Relaxed point defects in Ag2ZnSnTe3S (Cm)

Each is one defect in a periodic cell, named by the atoms that it adds and removes. Nearby atoms may have rearranged, and its site needn't be the most stable one. Unless it was free, the lattice is the bulk crystal's, which may come from another functional.

S in place of one Te atom (Ag12S7Sn6Te17Zn6, charge +2), relaxed in r2SCAN+rVV10:
48
Lattice="4.1788 8.6556 -6.3811 4.2392 8.6556 6.3756 8.418 -8.6556 -0.0055" pbc="T T T"
S 8.332 4.408 -4.881
S 4.491 8.638 -4.894
Te 8.556 0.552 -4.471
Zn 10.261 4.144 -3.581
Sn 11.033 -0.327 -3.396
Sn 6.336 4.424 -3.41
Zn 6.338 8.636 -3.426
S 9.833 1.826 -2.663
Te 10.382 6.153 -1.826
Te 5.969 10.763 -1.822
Te 6.313 -1.995 -1.746
Te 2.166 2.195 -1.747
Te 6.231 2.194 -1.741
Te 6.356 6.634 -1.742
Te 14.691 6.689 -1.738
Te 10.394 10.743 -1.74
Te 10.581 -2.333 -1.59
Ag 12.589 5.609 -0.408
Ag 8.508 1.88 -0.237
Ag 8.142 10.577 -0.116
Ag 12.538 11.16 -0.122
Ag 8.46 15.33 -0.056
Ag 8.49 -6.723 -0.027
Ag 4.185 -2.263 -0.016
Ag 8.407 -1.901 0.063
Ag 4.187 2.544 0.087
Ag 4.341 6.293 0.112
Ag 8.445 6.644 0.14
Ag 13.009 2.617 0.443
Te 8.312 12.965 1.345
Te 8.345 -4.343 1.366
Te 4.254 0.094 1.373
Te 12.563 0.088 1.399
Te 8.435 4.179 1.35
S 8.504 0.065 1.575
S 8.463 8.689 1.558
S 4.271 4.388 1.711
S 12.721 4.62 1.812
Sn 6.484 -0.156 3.012
Zn 10.381 0.08 2.961
Zn 6.254 4.163 2.969
Sn 2.175 4.41 3.042
Sn 6.436 8.594 3.014
Zn 14.708 4.305 3.051
Sn 10.601 4.363 3.09
Zn 10.227 8.733 3.069
Te 6.357 6.297 4.55
Te 10.56 2.097 4.67

S in place of one Te atom (Ag24S13Sn12Te35Zn12), relaxed in r2SCAN+rVV10:
96
Lattice="-0.0302 12.9833 -6.3784 -8.3577 0 12.7622 8.4784 0 12.7513" pbc="T T T"
Te -2.122 10.798 -1.748
Te 2.079 10.914 -1.747
Ag 0.003 1.919 0
Ag -0.003 6.698 -0.003
Ag -0.003 10.56 0.036
Te -0.061 4.309 1.421
S 0.038 8.626 1.614
S 0.027 0.037 1.656
Zn -2.234 12.944 2.948
Zn 1.977 0.01 2.991
Sn 2.219 4.324 3.036
Sn -1.999 8.582 3.041
Zn 1.979 8.652 2.95
Sn -2.015 0.106 3.062
Zn -2.204 4.138 3.051
S -2.076 2.185 4.407
Te -2.107 6.305 4.647
Te 2.117 6.6 4.627
Te -6.314 10.739 4.61
Te 2.113 10.735 4.601
Te -2.096 10.875 4.61
Te 6.32 10.936 4.609
Te 2.026 2.075 4.66
Ag -3.864 1.934 6.22
Ag -0.273 2.387 6.236
Ag 4.203 1.926 6.347
Ag 0.029 6.243 6.415
Ag -4.195 6.714 6.422
Ag 4.239 6.755 6.411
Ag -4.192 10.59 6.396
Ag 4.229 10.613 6.393
Ag 0.026 11.063 6.394
Te -0.044 0.012 7.736
Te -4.201 4.27 7.74
Te 4.186 4.327 7.748
Te -0.018 8.656 7.778
S -4.108 0.035 7.945
S 4.28 0.016 7.975
S 0.029 4.262 7.951
S -4.139 8.657 7.997
S 4.287 8.688 8
S 0.079 12.974 8.016
Zn -6.397 4.317 9.298
Zn 1.981 4.317 9.284
Zn -2.202 8.642 9.335
Zn 6.228 8.72 9.334
Sn 2.234 0.019 9.377
Sn -1.972 4.309 9.418
Sn 6.455 4.348 9.381
Sn -6.175 8.661 9.414
Sn 2.248 8.653 9.418
Sn -1.965 12.973 9.422
Te -2.063 2.033 11.009
Te 6.353 2.079 10.979
Te -6.27 2.268 10.985
Te 2.127 2.275 10.981
Te -6.263 6.373 10.981
Te 2.148 6.363 10.985
Te -2.064 6.58 11.002
Te 6.348 6.625 10.973
Te -2.062 10.701 11.004
Te 2.149 10.92 11.009
Ag 4.254 2.431 12.742
Ag 0.059 1.91 12.786
Ag -4.159 2.399 12.78
Ag 4.279 6.198 12.777
Ag -4.149 6.251 12.784
Ag 0.062 6.722 12.768
Ag 0.057 10.583 12.781
Ag 4.264 11.036 12.795
Ag -4.15 11.065 12.773
Te 4.214 8.626 14.146
Te -4.199 8.662 14.149
Te -4.212 0 14.177
Te 4.22 0.036 14.154
Te 0.019 4.321 14.16
S -4.097 4.323 14.387
S 4.344 4.293 14.42
S 0.098 8.65 14.368
Zn 2.049 0.006 15.73
Zn -2.155 4.331 15.722
Zn 2.033 8.653 15.711
Sn 2.281 4.321 15.8
Sn -1.936 8.661 15.788
Te 2.278 2.056 17.402
Te -2.027 2.265 17.386
Te -2.039 6.398 17.384
Te 2.168 6.599 17.385
Ag 0.138 2.405 19.105
Ag 0.077 6.286 19.165
Ag 0.079 11.118 19.153
Te 0.039 0.013 20.514
Te 0.043 8.695 20.522
S 0.137 4.33 20.726
Zn -2.143 0.01 22.077
Sn 2.329 0.016 22.125

S in place of one Te atom (Ag12S7Sn6Te17Zn6), relaxed in HSE06:
48
Lattice="4.1788 8.6556 -6.3811 4.2392 8.6556 6.3756 8.418 -8.6556 -0.0055" pbc="T T T"
S 12.596 0.058 -4.724
S 8.448 4.287 -4.708
Zn 6.155 8.671 -3.405
Sn 10.576 0.108 -3.314
Zn 10.392 4.13 -3.316
Sn 6.397 4.317 -3.345
S 10.528 2.159 -1.968
Te 10.498 -2.174 -1.785
Te 6.291 -2.084 -1.787
Te 6.379 2.081 -1.756
Te 2.115 2.284 -1.803
Te 10.518 6.36 -1.785
Te 6.301 6.569 -1.778
Te 14.727 6.583 -1.793
Te 6.227 10.758 -1.75
Te 10.482 10.867 -1.81
Ag 8.675 1.952 -0.167
Ag 12.388 2.398 -0.148
Ag 8.445 -6.702 -0.013
Ag 4.213 -2.44 0.034
Ag 8.405 -1.948 0.031
Ag 4.244 2.363 -0.022
Ag 4.205 6.261 0.017
Ag 12.634 6.281 0.021
Ag 8.425 6.71 0.019
Ag 8.382 10.608 -0.02
Ag 12.603 11.07 -0.031
Ag 8.421 15.433 0.021
Te 8.362 -4.337 1.44
Te 4.165 -0.017 1.406
Te 12.582 0.031 1.369
Te 8.408 4.286 1.368
Te 12.599 8.693 1.413
Te 8.405 13.007 1.39
S 8.455 0.044 1.576
S 4.229 4.31 1.605
S 12.627 4.291 1.573
S 8.435 8.674 1.606
Zn 10.392 -0.003 2.931
Zn 6.198 4.309 2.929
Zn 14.597 4.373 2.907
Sn 6.435 -0.045 3
Sn 2.214 4.327 3.026
Sn 10.63 4.326 3.015
Sn 6.408 8.679 3.008
Zn 10.386 8.667 2.951
Te 10.543 2.083 4.594
Te 6.329 6.42 4.577

S in place of one Te atom (Ag12S7Sn6Te17Zn6, charge +2), relaxed in HSE06:
48
Lattice="4.1788 8.6556 -6.3811 4.2392 8.6556 6.3756 8.418 -8.6556 -0.0055" pbc="T T T"
S 8.313 4.374 -4.859
S 4.455 8.621 -4.864
Te 8.591 0.581 -4.416
Zn 10.286 4.184 -3.604
Sn 11.019 -0.347 -3.405
Sn 6.334 4.409 -3.4
Zn 6.35 8.638 -3.415
S 9.88 1.805 -2.693
Te 10.376 6.208 -1.855
Te 6.31 -2.01 -1.753
Te 2.165 2.176 -1.755
Te 6.278 2.193 -1.757
Te 6.353 6.606 -1.755
Te 14.713 6.661 -1.755
Te 5.984 10.781 -1.817
Te 10.397 10.746 -1.744
Te 10.583 -2.325 -1.612
Ag 12.573 5.689 -0.388
Ag 8.535 1.898 -0.218
Ag 8.151 10.595 -0.11
Ag 12.546 11.147 -0.138
Ag 8.486 15.306 -0.077
Ag 8.486 -6.711 -0.016
Ag 4.186 -2.278 -0.006
Ag 8.399 -1.908 0.055
Ag 4.208 2.516 0.069
Ag 4.345 6.294 0.112
Ag 8.44 6.64 0.133
Ag 12.964 2.6 0.429
Te 8.378 -4.331 1.369
Te 4.259 0.081 1.381
Te 12.575 0.075 1.412
Te 8.449 4.193 1.369
Te 8.333 12.971 1.37
S 8.479 0.052 1.599
S 8.413 8.686 1.57
S 4.23 4.371 1.708
S 12.694 4.615 1.802
Sn 6.47 -0.123 3.011
Zn 10.385 0.077 2.962
Zn 6.24 4.165 2.963
Zn 14.698 4.28 3.041
Sn 2.171 4.403 3.05
Sn 6.417 8.598 3.019
Sn 10.596 4.372 3.088
Zn 10.18 8.731 3.089
Te 6.374 6.315 4.531
Te 10.569 2.122 4.65

One interstitial Sn atom (Ag12S6Sn7Te18Zn6, charge +4), relaxed in r2SCAN+rVV10:
49
Lattice="4.1788 8.6556 -6.3811 4.2392 8.6556 6.3756 8.418 -8.6556 -0.0055" pbc="T T T"
S 8.374 4.289 -4.809
S 4.24 8.547 -4.792
Zn 10.284 4.278 -3.473
Sn 10.631 -0.003 -3.378
Sn 14.417 4.018 -3.398
Sn 6.339 4.294 -3.402
Zn 6.12 8.504 -3.43
Te 6.345 2.017 -1.854
Te 14.377 6.495 -1.881
Te 6.145 -2.049 -1.82
Te 10.419 2.261 -1.796
Te 10.669 6.332 -1.818
Te 6.407 6.505 -1.764
Te 10.426 -2.177 -1.692
Te 2.207 2.463 -1.679
Te 6.199 10.534 -1.695
Te 10.444 10.903 -1.707
Ag 8.459 15.393 -0.191
Ag 8.559 -6.937 -0.068
Ag 12.524 2.682 -0.14
Ag 4.234 6.32 -0.119
Ag 8.566 6.735 -0.085
Ag 12.604 11.075 -0.071
Ag 8.241 -1.986 -0.025
Ag 8.372 1.912 0.006
Ag 4.433 2.533 0.012
Ag 8.312 10.679 0.036
Ag 4.444 -2.284 0.319
Ag 12.45 6.157 0.288
Te 8.172 -4.457 1.198
Te 8.446 4.327 1.278
Te 12.661 8.663 1.305
Te 8.317 13.077 1.321
Te 4.117 0.172 1.434
S 8.318 -0.031 1.52
S 8.644 8.685 1.464
Te 4.293 8.772 1.457
S 12.686 4.203 1.746
S 4.137 4.381 1.793
Zn 10.099 0.199 2.918
Zn 6.453 4.082 2.896
Zn 10.537 8.637 2.851
Zn 14.68 4.486 2.981
Sn 6.791 8.976 3.005
Sn 6.37 0.008 3.056
Sn 10.586 4.267 3.072
Sn 4.223 6.542 3.135
Te 6.648 6.508 4.531
Te 10.575 2.013 4.671

One interstitial Sn atom (Ag12S6Sn7Te18Zn6), relaxed in r2SCAN+rVV10:
49
Lattice="4.1788 8.6556 -6.3811 4.2392 8.6556 6.3756 8.418 -8.6556 -0.0055" pbc="T T T"
S 4.368 8.654 -4.765
S 8.328 4.397 -4.723
Zn 10.323 4.296 -3.486
Sn 10.768 0.005 -3.357
Zn 6.148 8.631 -3.273
Sn 6.348 4.341 -3.23
Te 2.212 2.156 -2.086
Te 10.525 -2.243 -1.762
Te 10.552 2.283 -1.806
Te 10.557 6.349 -1.836
Te 10.546 10.979 -1.818
Te 6.242 -2.056 -1.686
Te 6.303 2.067 -1.668
Te 14.694 6.469 -1.723
Te 6.199 6.592 -1.597
Te 6.256 10.654 -1.575
Ag 8.468 6.692 -0.086
Ag 8.568 -6.609 0.007
Ag 4.023 -2.37 -0.003
Ag 8.422 -1.89 -0.02
Ag 8.5 1.922 -0.002
Ag 4.073 2.336 -0.032
Ag 12.585 6.305 0.048
Ag 8.509 10.623 -0.008
Ag 8.717 15.222 0.047
Ag 12.538 11.094 0.124
Ag 12.53 2.389 0.158
Ag 4.084 6.249 0.212
Te 8.325 4.328 1.321
S 9.308 8.627 1.276
Te 8.354 -4.294 1.368
Te 3.994 -0.007 1.437
Te 12.782 8.68 1.431
Te 12.069 0.007 1.5
Te 8.362 12.96 1.462
S 8.18 0.011 1.584
S 4.134 4.216 1.64
S 12.582 4.384 1.641
Sn 6.915 8.708 2.036
Zn 6.117 4.318 2.883
Zn 9.953 -0.012 3.017
Sn 10.525 4.397 3.017
Zn 14.519 4.388 2.962
Sn 6.221 0.011 3.065
Sn 2.122 4.193 3.092
Zn 10.711 8.663 3.075
Te 6.473 6.53 4.244
Sn 4.349 8.643 4.371
Te 10.426 2.17 4.663

One interstitial Sn atom (Ag12S6Sn7Te18Zn6, charge +2), relaxed in HSE06:
49
Lattice="4.1788 8.6556 -6.3811 4.2392 8.6556 6.3756 8.418 -8.6556 -0.0055" pbc="T T T"
S 4.212 8.659 -4.875
S 8.395 4.373 -4.707
Zn 6.165 8.627 -3.498
Sn 10.634 0.006 -3.376
Zn 10.355 4.333 -3.401
Sn 6.383 4.312 -3.296
Te 10.566 -2.229 -1.793
Te 6.241 -2.062 -1.804
Te 6.306 2.058 -1.753
Te 2.149 2.231 -1.8
Te 10.563 2.243 -1.799
Te 10.556 6.42 -1.783
Te 14.603 6.467 -1.786
Te 6.213 6.599 -1.797
Te 6.255 10.67 -1.798
Te 10.595 10.942 -1.845
Ag 8.412 -1.855 -0.156
Ag 8.393 6.722 -0.15
Ag 8.468 10.524 -0.201
Ag 4.198 -2.392 0.042
Ag 8.46 1.962 -0.045
Ag 4.232 2.397 0.035
Ag 12.63 2.352 0.034
Ag 8.323 -6.452 0.124
Ag 12.551 6.244 0.117
Ag 4.196 6.328 0.089
Ag 12.535 11.102 0.122
Ag 8.336 15.087 0.198
Te 8.378 4.363 1.297
Te 8.372 -4.142 1.423
Te 4.169 0.007 1.385
S 8.691 8.642 1.444
Te 12.66 8.67 1.363
S 8.349 0.01 1.526
Te 8.378 12.759 1.462
S 4.223 4.339 1.604
S 12.649 4.288 1.631
Te 4.252 8.676 1.57
Zn 6.213 4.311 2.86
Sn 10.587 4.402 2.944
Sn 6.78 8.663 2.887
Zn 10.537 8.674 2.934
Sn 6.38 0.002 3.019
Zn 10.114 -0.016 2.955
Sn 2.21 4.226 2.986
Zn 14.595 4.359 2.957
Te 6.379 6.413 4.537
Te 10.393 2.167 4.58
Sn 12.576 -0.025 4.675

One interstitial Sn atom (Ag12S6Sn7Te18Zn6, charge +1, atomic moments summing to 0.7 μB), relaxed in HSE06:
49
Lattice="4.1788 8.6556 -6.3811 4.2392 8.6556 6.3756 8.418 -8.6556 -0.0055" pbc="T T T"
S 8.318 4.404 -4.706
S 4.326 8.648 -4.724
Zn 10.339 4.283 -3.484
Sn 10.74 -0.013 -3.322
Sn 6.343 4.374 -3.238
Zn 6.134 8.654 -3.241
Te 2.245 2.061 -2.102
Te 10.633 6.364 -1.871
Te 10.534 2.255 -1.793
Te 10.612 10.971 -1.842
Te 10.523 -2.245 -1.734
Te 6.222 -2.104 -1.705
Te 6.262 2.108 -1.702
Te 14.653 6.556 -1.738
Te 6.248 6.596 -1.583
Te 6.292 10.714 -1.571
Ag 8.559 6.66 -0.116
Ag 8.558 -6.682 -0.02
Ag 4.044 -2.342 0.025
Ag 8.389 -1.975 -0.011
Ag 8.443 1.972 -0.01
Ag 4.087 2.336 0.003
Ag 8.58 10.686 -0.031
Ag 8.615 15.281 0.02
Ag 12.541 2.369 0.131
Ag 12.574 6.293 0.118
Ag 4.118 6.27 0.2
Ag 12.547 11.073 0.162
S 9.277 8.646 1.278
Te 8.404 -4.358 1.39
Te 8.359 4.348 1.376
Te 3.979 0.007 1.47
S 8.092 0.003 1.519
Te 12.024 0.007 1.481
Te 12.776 8.669 1.457
Te 8.364 12.99 1.473
S 4.138 4.245 1.661
S 12.578 4.342 1.675
Sn 6.921 8.688 1.963
Zn 9.861 -0.01 2.94
Zn 6.131 4.352 2.902
Sn 10.547 4.346 3.044
Zn 14.522 4.358 3.002
Sn 6.203 0.015 3.056
Sn 2.161 4.243 3.111
Zn 10.705 8.658 3.085
Sn 4.385 8.644 4.221
Te 6.479 6.608 4.256
Te 10.429 2.085 4.661

One interstitial Sn atom (Ag12S6Sn7Te18Zn6), loosely relaxed in HSE06:
49
Lattice="4.1788 8.6556 -6.3811 4.2392 8.6556 6.3756 8.418 -8.6556 -0.0055" pbc="T T T"
S 4.349 8.656 -4.761
S 8.304 4.401 -4.713
Zn 10.318 4.304 -3.482
Sn 10.776 0.003 -3.352
Zn 6.138 8.628 -3.265
Sn 6.345 4.343 -3.223
Te 2.218 2.116 -2.119
Te 10.545 -2.23 -1.766
Te 10.573 2.27 -1.81
Te 10.568 6.374 -1.847
Te 10.561 10.965 -1.839
Te 6.241 -2.071 -1.698
Te 6.301 2.081 -1.676
Te 14.713 6.465 -1.731
Te 6.201 6.582 -1.59
Te 6.248 10.666 -1.579
Ag 8.485 6.679 -0.087
Ag 8.587 -6.591 0.002
Ag 4.01 -2.361 -0.013
Ag 8.43 -1.906 -0.028
Ag 8.508 1.934 -0.002
Ag 4.057 2.326 -0.044
Ag 12.596 6.309 0.046
Ag 8.524 10.642 -0.023
Ag 8.736 15.205 0.047
Ag 12.552 11.092 0.115
Ag 12.533 2.366 0.174
Ag 4.089 6.267 0.228
Te 8.342 4.331 1.347
S 9.28 8.634 1.287
Te 8.373 -4.298 1.39
Te 3.99 -0.005 1.445
Te 12.79 8.68 1.425
Te 12.066 0.002 1.533
Te 8.363 12.954 1.482
S 8.148 0.005 1.583
S 4.107 4.211 1.646
S 12.555 4.384 1.652
Sn 6.9 8.705 2.022
Zn 6.11 4.327 2.881
Zn 9.929 -0.016 3.017
Sn 10.525 4.389 3.032
Zn 14.503 4.378 2.977
Sn 6.209 0.009 3.059
Sn 2.129 4.21 3.11
Zn 10.718 8.663 3.069
Te 6.474 6.563 4.213
Sn 4.351 8.642 4.353
Te 10.447 2.172 4.648

One interstitial Sn atom (Ag12S6Sn7Te18Zn6, charge +4), relaxed in HSE06:
49
Lattice="4.1788 8.6556 -6.3811 4.2392 8.6556 6.3756 8.418 -8.6556 -0.0055" pbc="T T T"
S 8.369 4.318 -4.81
S 4.229 8.553 -4.773
Zn 10.289 4.227 -3.487
Sn 10.636 -0.037 -3.369
Sn 14.418 4.055 -3.363
Sn 6.365 4.326 -3.395
Zn 6.113 8.521 -3.405
Te 10.718 6.323 -1.866
Te 14.38 6.511 -1.874
Te 6.078 -2.057 -1.838
Te 6.303 2.085 -1.838
Te 10.438 2.212 -1.824
Te 6.456 6.519 -1.764
Te 10.396 -2.205 -1.71
Te 2.149 2.354 -1.739
Te 6.238 10.586 -1.695
Te 10.514 10.863 -1.723
Ag 12.526 2.703 -0.19
Ag 4.239 6.271 -0.228
Ag 8.196 -1.993 -0.068
Ag 8.635 6.717 -0.088
Ag 8.502 15.347 -0.108
Ag 8.515 -6.915 -0.038
Ag 8.372 1.902 -0.043
Ag 4.315 2.543 -0.022
Ag 8.381 10.717 0.007
Ag 12.648 11.059 -0.027
Ag 12.393 6.188 0.34
Ag 4.438 -2.22 0.371
Te 8.223 -4.442 1.208
Te 8.476 4.311 1.259
Te 12.674 8.674 1.348
Te 8.346 13.057 1.37
S 8.266 -0.028 1.507
Te 4.11 0.222 1.462
Te 4.359 8.692 1.461
S 8.657 8.7 1.457
S 12.655 4.196 1.74
S 4.109 4.454 1.865
Zn 6.493 4.037 2.88
Zn 10.548 8.693 2.888
Zn 9.972 0.225 2.96
Sn 10.578 4.289 3.049
Zn 14.659 4.441 2.988
Sn 6.799 8.91 2.956
Sn 6.345 -0.011 3.051
Sn 4.223 6.561 3.199
Te 6.669 6.495 4.491
Te 10.585 2.053 4.636

Ag in place of one Sn atom (Ag13S6Sn5Te18Zn6, charge -1, atomic moments summing to 1.4 μB), relaxed in r2SCAN+rVV10:
48
Lattice="4.1788 8.6556 -6.3811 4.2392 8.6556 6.3756 8.418 -8.6556 -0.0055" pbc="T T T"
S 8.449 4.364 -4.753
S 4.202 8.651 -4.792
Zn 6.212 8.654 -3.549
Sn 10.59 0.015 -3.38
Zn 10.371 4.469 -3.374
Sn 6.407 4.327 -3.343
Te 10.551 -2.271 -1.803
Te 2.049 2.271 -1.768
Te 10.568 2.314 -1.828
Te 10.491 6.481 -1.761
Te 6.339 6.617 -1.777
Te 14.65 6.589 -1.78
Te 6.343 10.696 -1.773
Te 10.471 10.808 -1.778
Te 6.296 -2.082 -1.745
Te 6.306 2.076 -1.721
Ag 8.368 -6.707 0.007
Ag 4.157 -2.352 0.021
Ag 8.479 -1.889 -0.024
Ag 8.533 1.891 -0.043
Ag 4.16 2.345 0.026
Ag 12.653 2.355 -0.009
Ag 4.254 6.23 -0.001
Ag 12.548 6.234 0.006
Ag 8.462 6.674 0.047
Ag 8.468 10.592 0.041
Ag 12.504 11.134 -0.012
Ag 8.394 15.392 -0.045
Te 8.357 -4.294 1.38
Te 4.154 -0.008 1.405
Te 12.597 -0.023 1.4
Te 8.321 4.272 1.405
Te 12.563 8.682 1.372
Te 8.364 13.007 1.394
S 8.541 0.01 1.526
S 4.252 4.306 1.612
S 12.656 4.299 1.6
S 8.464 8.644 1.629
Ag 6.485 -0.026 2.917
Zn 10.341 -0.004 2.875
Zn 14.596 4.315 2.928
Zn 6.16 4.186 3.021
Sn 2.204 4.312 3.015
Sn 10.601 4.311 3.019
Sn 6.42 8.629 3.04
Zn 10.406 8.658 2.973
Te 10.469 2.044 4.619
Te 6.307 6.335 4.589

Ag in place of one Sn atom (Ag13S6Sn5Te18Zn6, charge +1), loosely relaxed in r2SCAN+rVV10:
48
Lattice="4.1788 8.6556 -6.3811 4.2392 8.6556 6.3756 8.418 -8.6556 -0.0055" pbc="T T T"
S 4.245 8.701 -4.819
S 8.436 4.519 -4.641
Zn 6.155 8.831 -3.455
Sn 10.631 -0.011 -3.396
Sn 6.344 4.381 -3.312
Zn 10.438 4.419 -3.337
Te 10.015 10.39 -2.439
Te 10.546 -2.303 -1.832
Te 10.509 2.259 -1.813
Te 6.287 6.701 -1.788
Te 6.327 -1.993 -1.737
Te 6.274 2.14 -1.676
Te 2.053 2.174 -1.705
Te 10.452 6.4 -1.692
Te 14.649 6.635 -1.731
Te 6.166 10.858 -1.703
Ag 4.184 -2.839 -0.325
Ag 8.47 10.509 -0.155
Ag 8.217 -6.712 -0.11
Ag 8.464 -1.955 -0.032
Ag 8.435 2.041 0.003
Ag 12.516 6.175 0.02
Ag 4.212 6.369 -0.035
Ag 8.39 6.774 0.03
Ag 4.12 2.319 0.1
Ag 12.497 2.475 0.065
Ag 8.352 15.327 0.101
Ag 12.953 11.158 0.389
Te 8.311 -4.333 1.347
S 8.933 0.027 1.305
Te 8.274 4.38 1.412
Te 12.56 8.645 1.375
Te 4.292 8.712 1.415
Te 8.385 12.867 1.352
S 4.12 4.421 1.517
S 8.52 8.696 1.636
S 12.653 4.333 1.704
Te 4.431 0.266 1.884
Zn 10.53 -0.02 2.905
Zn 6.015 4.203 2.882
Sn 10.556 -4.24 2.986
Ag 7.323 -0.472 2.972
Zn 14.635 4.211 2.967
Sn 10.557 4.385 3.022
Sn 6.493 8.588 3.045
Zn 10.432 8.762 2.988
Te 10.28 2.09 4.56
Te 6.199 6.265 4.608

Ag in place of one Sn atom (Ag13S6Sn5Te18Zn6, atomic moments summing to 0.7 μB), relaxed in r2SCAN+rVV10:
48
Lattice="4.1788 8.6556 -6.3811 4.2392 8.6556 6.3756 8.418 -8.6556 -0.0055" pbc="T T T"
S 4.198 8.655 -4.796
S 8.437 4.372 -4.738
Zn 6.204 8.65 -3.548
Sn 10.581 0.024 -3.394
Zn 10.369 4.471 -3.371
Sn 6.392 4.322 -3.33
Te 10.537 -2.254 -1.794
Te 2.036 2.273 -1.756
Te 10.584 2.318 -1.818
Te 6.319 6.622 -1.763
Te 14.631 6.584 -1.757
Te 6.331 10.694 -1.776
Te 10.438 10.806 -1.757
Te 6.29 -2.083 -1.734
Te 6.308 2.066 -1.704
Te 10.432 6.495 -1.748
Ag 8.349 -6.694 0.016
Ag 4.152 -2.353 0.028
Ag 8.452 -1.867 -0.014
Ag 8.544 1.879 -0.048
Ag 4.155 2.344 0.031
Ag 12.655 2.358 0.013
Ag 4.236 6.231 0.015
Ag 12.496 6.237 0.001
Ag 12.464 11.147 0.004
Ag 8.385 15.397 -0.043
Ag 8.427 6.672 0.083
Ag 8.435 10.595 0.061
Te 8.342 -4.276 1.382
Te 4.166 -0.015 1.423
Te 12.573 -0.025 1.413
Te 8.318 4.256 1.407
Te 12.549 8.688 1.366
Te 8.36 13.011 1.398
S 8.536 0.02 1.545
S 4.24 4.298 1.619
S 12.653 4.313 1.603
S 8.442 8.648 1.65
Ag 6.492 -0.014 2.939
Zn 10.332 -0.001 2.905
Zn 14.593 4.325 2.936
Zn 6.159 4.186 3.019
Sn 2.19 4.32 3.019
Sn 10.6 4.306 3.025
Zn 10.402 8.658 2.978
Sn 6.395 8.628 3.053
Te 10.441 2.052 4.641
Te 6.305 6.325 4.604

Ag in place of one Sn atom (Ag13S6Sn5Te18Zn6, atomic moments summing to 0.7 μB), relaxed in HSE06:
48
Lattice="4.1788 8.6556 -6.3811 4.2392 8.6556 6.3756 8.418 -8.6556 -0.0055" pbc="T T T"
S 12.568 -0.005 -4.796
S 8.409 4.354 -4.72
Zn 6.156 8.657 -3.54
Sn 10.568 0.007 -3.386
Zn 10.371 4.41 -3.39
Sn 6.4 4.31 -3.318
Te 10.565 -2.25 -1.807
Te 2.048 2.257 -1.751
Te 10.611 2.276 -1.827
Te 10.399 6.498 -1.83
Te 6.377 6.605 -1.767
Te 14.584 6.568 -1.774
Te 6.386 10.717 -1.782
Te 10.426 10.853 -1.8
Te 6.305 -2.105 -1.73
Te 6.322 2.078 -1.701
Ag 8.362 15.384 -0.059
Ag 8.342 -6.688 0.009
Ag 4.148 -2.354 0.031
Ag 8.485 -1.889 -0.017
Ag 8.561 1.885 -0.043
Ag 4.164 2.341 0.036
Ag 12.682 2.344 0.015
Ag 4.255 6.248 0.007
Ag 12.477 6.258 -0.001
Ag 12.445 11.143 -0.011
Ag 8.44 6.645 0.091
Ag 8.439 10.611 0.083
Te 8.363 -4.295 1.391
Te 4.125 -0.028 1.441
Te 12.614 -0.024 1.433
Te 8.346 4.249 1.432
Te 12.547 8.692 1.396
Te 8.389 13.025 1.437
S 8.559 0.008 1.533
S 4.205 4.313 1.629
S 12.607 4.312 1.623
S 8.441 8.643 1.667
Ag 6.474 0.01 2.884
Zn 10.353 0.008 2.887
Zn 14.581 4.321 2.938
Zn 6.153 4.249 3.004
Sn 2.182 4.327 3.018
Sn 10.59 4.307 3.049
Zn 10.401 8.649 3.007
Sn 6.41 8.646 3.056
Te 10.41 2.061 4.639
Te 6.296 6.377 4.595

Ag in place of one Sn atom (Ag13S6Sn5Te18Zn6, charge -1), loosely relaxed in HSE06:
48
Lattice="4.1788 8.6556 -6.3811 4.2392 8.6556 6.3756 8.418 -8.6556 -0.0055" pbc="T T T"
S 4.218 8.715 -4.782
S 8.387 4.537 -4.617
Sn 10.608 -0.059 -3.37
Zn 6.157 8.879 -3.394
Sn 6.32 4.423 -3.264
Zn 10.418 4.364 -3.314
Te 10.559 -2.367 -1.914
Te 10.408 2.178 -1.84
Te 14.759 6.649 -1.765
Te 6.21 6.725 -1.781
Te 6.339 -1.977 -1.709
Te 2.025 2.119 -1.702
Te 6.28 2.188 -1.678
Te 6.224 10.903 -1.657
Te 10.534 6.242 -1.607
Ag 4.155 -2.788 -0.287
Ag 8.656 10.546 -0.282
Ag 8.13 -6.744 -0.155
Ag 8.389 6.945 -0.093
Ag 8.546 -2.064 -0.022
Ag 12.416 2.52 -0.023
Ag 12.687 6.159 0.032
Ag 4.126 6.426 0.026
Ag 8.405 2.134 0.148
Ag 4.099 2.309 0.098
Ag 8.418 15.324 0.15
Ag 12.824 11.17 0.371
S 8.883 0.005 1.27
Te 8.348 -4.397 1.391
Te 8.307 4.539 1.405
Te 12.58 8.628 1.389
Te 4.287 8.778 1.418
Te 8.423 12.842 1.356
S 4.106 4.42 1.549
S 8.525 8.765 1.644
S 12.601 4.302 1.737
Te 4.456 0.341 1.972
Ag 7.211 -0.845 2.799
Zn 10.466 -0.016 2.866
Zn 14.639 4.138 2.945
Zn 6.052 4.187 2.876
Sn 10.574 -4.248 3.03
Sn 10.526 4.444 3.05
Sn 6.504 8.587 3.024
Zn 10.444 8.777 3.013
Te 6.016 1.721 3.83
Te 10.196 2.146 4.546
Te 6.211 6.304 4.559
